Relaxed crystal structures

Rb2PdC2 (P-3m1), relaxed in PBE:
{"group": "P-3m1", "cell": {"a": 5.465, "c": 5.288}, "sites": [["Rb", "2d", "1/3", "2/3", 0.2791], ["Pd", "1a", 0, 0, 0], ["C", "2c", 0, 0, 0.3798]]}

Rb2PtC2 (P-3m1), relaxed in PBE:
{"group": "P-3m1", "cell": {"a": 5.476, "c": 5.233}, "sites": [["Rb", "2d", "1/3", "2/3", 0.275], ["Pt", "1a", 0, 0, 0], ["C", "2c", 0, 0, 0.3781]]}

K2PtC2 (P-3m1), relaxed in PBE:
{"group": "P-3m1", "cell": {"a": 5.211, "c": 5.225}, "sites": [["K", "2d", "1/3", "2/3", 0.2742], ["Pt", "1a", 0, 0, 0], ["C", "2c", 0, 0, 0.378]]}

Cs2PtC2 (P-3m1), relaxed in PBE:
{"group": "P-3m1", "cell": {"a": 5.755, "c": 5.243}, "sites": [["Cs", "2d", "1/3", "2/3", 0.2713], ["Pt", "1a", 0, 0, 0], ["C", "2c", 0, 0, 0.3784]]}

Y2CI2 (P-3m1), relaxed in PBE:
{"group": "P-3m1", "cell": {"a": 3.82, "c": 12.075}, "sites": [["Y", "2d", "1/3", "2/3", 0.1108], ["C", "1a", 0, 0, 0], ["I", "2c", 0, 0, 0.2955]]}

La2CI2 (P-3m1), relaxed in PBE:
{"group": "P-3m1", "cell": {"a": 4.033, "c": 12.398}, "sites": [["La", "2d", "1/3", "2/3", 0.1182], ["C", "1a", 0, 0, 0], ["I", "2c", 0, 0, 0.3055]]}

La2CI2 (P-3m1), relaxed in PBE:
{"group": "P-3m1", "cell": {"a": 4.122, "c": 11.786}, "sites": [["La", "2d", "1/3", "2/3", 0.1222], ["C", "1a", 0, 0, 0], ["I", "2d", "1/3", "2/3", 0.6861]]}

La2CCl2 (P-3m1), relaxed in PBE:
{"group": "P-3m1", "cell": {"a": 3.89, "c": 11.082}, "sites": [["La", "2d", "1/3", "2/3", 0.1359], ["C", "1a", 0, 0, 0], ["Cl", "2c", 0, 0, 0.3081]]}

Ba2C2O (P-3m1), relaxed in PBE:
{"group": "P-3m1", "cell": {"a": 4.004, "c": 7.929}, "sites": [["Ba", "2d", "1/3", "2/3", 0.2057], ["O", "1a", 0, 0, 0], ["C", "2c", 0, 0, 0.4208]]}

Na2PtC2 (P-3m1), relaxed in PBE:
{"group": "P-3m1", "cell": {"a": 4.564, "c": 5.209}, "sites": [["Na", "2d", "1/3", "2/3", 0.2693], ["Pt", "1a", 0, 0, 0], ["C", "2c", 0, 0, 0.3778]]}
